Relaxed structures: Fm-3m NaI(110) on Fm-3m Mg2Si(110)

1 cell of NaI(110) on 1 of Mg2Si(110), with [1-10] along [1-10]; the film is strained by −0.9% and −0.9% in the plane and +0.8% along its normal. The learned potential PET-MAD placed the film on the substrate, for up to three pairs of terminations. DFT then relaxed up to 6 Å on each side of the interface, with the rest of the substrate held and the rest of the film rigid, and the same atoms of each slab alone.

The interface (8 I, 20 Mg, 8 Na and 10 Si atoms), relaxed in r2SCAN+rVV10:
46
Lattice="4.4702 0 0 0 6.3218 0 0 0 51.84" pbc="T T F"
Si 2.233 3.16 6.563
Mg 4.47 1.705 6.678
Mg 4.47 4.61 6.683
Si 0.001 0.001 8.78
Mg 2.236 1.607 8.801
Mg 2.237 4.716 8.802
Mg 0 1.58 11.053
Si 2.235 3.161 11.053
Mg 0 4.741 11.053
Si 0 0 13.289
Mg 2.235 1.58 13.289
Mg 2.235 4.741 13.289
Mg 0 1.58 15.524
Si 2.235 3.161 15.524
Mg 0 4.741 15.524
Si 0 0 17.759
Mg 2.235 1.58 17.759
Mg 2.235 4.741 17.759
Mg 0 1.58 19.994
Si 2.235 3.161 19.994
Mg 0 4.741 19.994
Mg 2.241 1.57 22.23
Mg 2.241 4.746 22.231
Si 0.006 6.319 22.211
Mg 0.01 1.559 24.47
Si 2.246 3.155 24.487
Mg 0.01 4.752 24.469
Mg 2.249 1.491 26.61
Mg 2.249 4.816 26.609
Si 0.026 6.314 26.701
I 2.669 3.147 29.187
Na 3.35 6.309 29.432
Na 0.692 3.138 31.573
I 0.946 6.298 31.681
I 3.063 3.135 33.882
Na 3.15 6.295 33.941
Na 0.874 3.135 36.195
I 0.874 6.296 36.195
I 3.109 3.135 38.469
Na 3.109 6.296 38.469
Na 0.874 3.135 40.742
I 0.874 6.296 40.742
I 3.108 3.137 42.973
Na 3.114 6.299 43.108
Na 0.871 3.14 45.059
I 0.876 6.298 45.325

The strained slab of Fm-3m NaI(110) alone (8 I and 8 Na atoms), relaxed in r2SCAN+rVV10:
16
Lattice="4.4702 0 0 0 6.3218 0 0 0 30.24" pbc="T T F"
I 3.161 3.127 7.133
Na 3.156 6.29 7.422
Na 0.926 3.127 9.341
I 0.923 6.288 9.509
I 3.16 3.126 11.703
Na 3.159 6.286 11.76
Na 0.925 3.126 13.978
I 0.925 6.287 13.978
I 3.16 3.126 16.251
Na 3.16 6.287 16.251
Na 0.925 3.126 18.525
I 0.925 6.287 18.525
I 3.159 3.128 20.755
Na 3.165 6.29 20.89
Na 0.922 3.132 22.841
I 0.927 6.289 23.107
